Relaxed crystal structures

BaTi2O5 (Pmmn), relaxed in r2SCAN:
{"group": "Pmmn", "origin": 2, "cell": {"a": 11.371, "b": 3.826, "c": 5.536}, "sites": [["Ba", "2b", 0.25, 0.75, 0.9006], ["Ti", "4f", 0.4034, 0.25, 0.4115], ["O", "2a", 0.25, 0.25, 0.5508], ["O", "4f", 0.5745, 0.25, 0.4922], ["O", "4f", 0.3839, 0.25, 0.1073]]}
